Relaxed structures from a DFT study of NH2 adsorbed on bare α-Al2O3(0001)

They can include metastable forms and reference structures, such as a clean host or a free molecule. Learned potentials proposed many of the starting structures, and made any amorphous part.

A slab (Al56H2NO84, net moment 1 μB), relaxed in r2SCAN+rVV10 with the first 35 atoms held:
143
Lattice="12.5758 0 0 -6.2879 10.891 0 0 0 24" pbc="T T F"
Al 0.001 0 5
Al 8.085 1.556 5
Al 3.594 3.112 5
Al -0.897 4.668 5
Al 7.187 6.224 5
Al 2.696 7.78 5
Al -1.796 9.335 5
O 11.002 0.59 5.137
O 1.299 1.069 5.137
O 3.871 1.453 5.137
O 6.511 2.146 5.137
O 9.383 2.625 5.137
O -0.621 3.009 5.137
O 2.019 3.702 5.137
O 4.892 4.181 5.137
O 7.464 4.565 5.137
O -2.472 5.258 5.137
O 0.401 5.737 5.137
O 2.972 6.121 5.137
O 5.612 6.814 5.137
O -4.091 7.293 5.137
O -1.519 7.677 5.137
O 1.121 8.369 5.137
O 3.994 8.848 5.137
O 6.565 9.233 5.137
O -3.37 9.925 5.137
O -0.498 10.404 5.137
O 2.074 10.789 5.137
Al 5.391 1.038 6.002
Al 0.899 2.594 6.002
Al 8.984 4.149 6.002
Al 4.492 5.705 6.002
Al 0.001 7.261 6.002
Al -4.49 8.817 6.002
Al 3.594 10.373 6.002
Al 2.696 0.521 6.284
Al 10.782 2.076 6.283
Al 6.288 3.631 6.284
Al 1.797 5.185 6.285
Al -2.693 6.742 6.284
Al 5.391 8.297 6.283
Al 0.898 9.854 6.284
O 4.278 0.06 7.284
O 6.793 0.56 7.283
O 9.592 0.934 7.283
O -0.217 1.618 7.278
O 2.302 2.115 7.28
O 5.103 2.49 7.282
O 7.868 3.174 7.283
O 10.38 3.675 7.277
O 0.612 4.047 7.278
O 3.383 4.733 7.277
O 5.896 5.23 7.281
O 8.694 5.603 7.282
O -1.114 6.285 7.283
O 1.403 6.785 7.282
O 4.205 7.16 7.284
O 6.972 7.841 7.282
O -3.088 8.34 7.283
O -0.287 8.713 7.282
O 2.482 9.397 7.283
O 4.997 9.896 7.282
O -4.777 10.264 7.277
Al 0.007 0.004 8.165
Al 8.082 1.558 8.178
Al 3.59 3.116 8.177
Al -0.897 4.663 8.175
Al 7.186 6.226 8.178
Al 2.695 7.777 8.179
Al -1.794 9.335 8.179
Al 5.386 1.039 8.583
Al 0.903 2.596 8.609
Al 8.982 4.154 8.577
Al 4.492 5.704 8.583
Al 0.001 7.256 8.582
Al -4.487 8.817 8.58
Al 3.594 10.372 8.575
O 8.381 0.103 9.487
O 11.173 0.475 9.476
O 1.114 0.956 9.458
O 3.883 1.658 9.481
O 6.685 2.03 9.48
O 9.198 2.538 9.48
O -0.627 3.224 9.453
O 2.21 3.597 9.457
O 4.712 4.091 9.48
O 7.478 4.771 9.482
O -2.306 5.139 9.487
O 0.216 5.642 9.478
O 2.987 6.328 9.482
O 5.786 6.7 9.48
O 8.302 7.202 9.482
O -1.505 7.882 9.48
O 1.294 8.254 9.478
O 3.811 8.763 9.486
O 6.581 9.433 9.481
O -3.202 9.811 9.489
O -0.683 10.312 9.482
Al 10.786 2.088 10.45
Al 2.686 0.54 10.49
Al 6.283 3.63 10.477
Al 1.794 5.165 10.481
Al -2.687 6.737 10.479
Al 5.393 8.297 10.479
Al 0.897 9.85 10.479
Al -6.27 10.888 10.737
Al 8.089 1.557 10.763
Al 3.576 3.109 10.759
Al -0.875 4.649 10.761
Al 7.188 6.224 10.76
Al 2.693 7.771 10.76
Al -1.798 9.339 10.761
O -0.349 1.561 11.54
O 6.967 0.448 11.625
O 9.623 1.146 11.62
O 2.455 2.014 11.615
O 5.109 2.699 11.62
O 7.688 3.081 11.622
O -2.006 3.552 11.637
O 0.637 4.227 11.606
O 3.195 4.635 11.63
O 6.07 5.116 11.625
O 8.709 5.811 11.624
O -1.292 6.179 11.623
O 1.576 6.664 11.625
O 4.218 7.367 11.625
O 6.788 7.749 11.624
O -2.909 8.223 11.626
O -0.277 8.917 11.623
O 2.293 9.299 11.621
O 5.181 9.796 11.623
O -4.77 10.48 11.64
O -2.198 10.861 11.629
Al 5.39 1.04 11.744
Al 8.99 4.151 11.709
Al 4.493 5.705 11.745
Al 0.001 7.256 11.745
Al -4.485 8.816 11.721
Al 3.595 10.37 11.688
Al 0.924 2.611 12.094
N 0.316 2.189 13.845
H -0.584 2.548 14.151
H 0.483 1.278 14.262
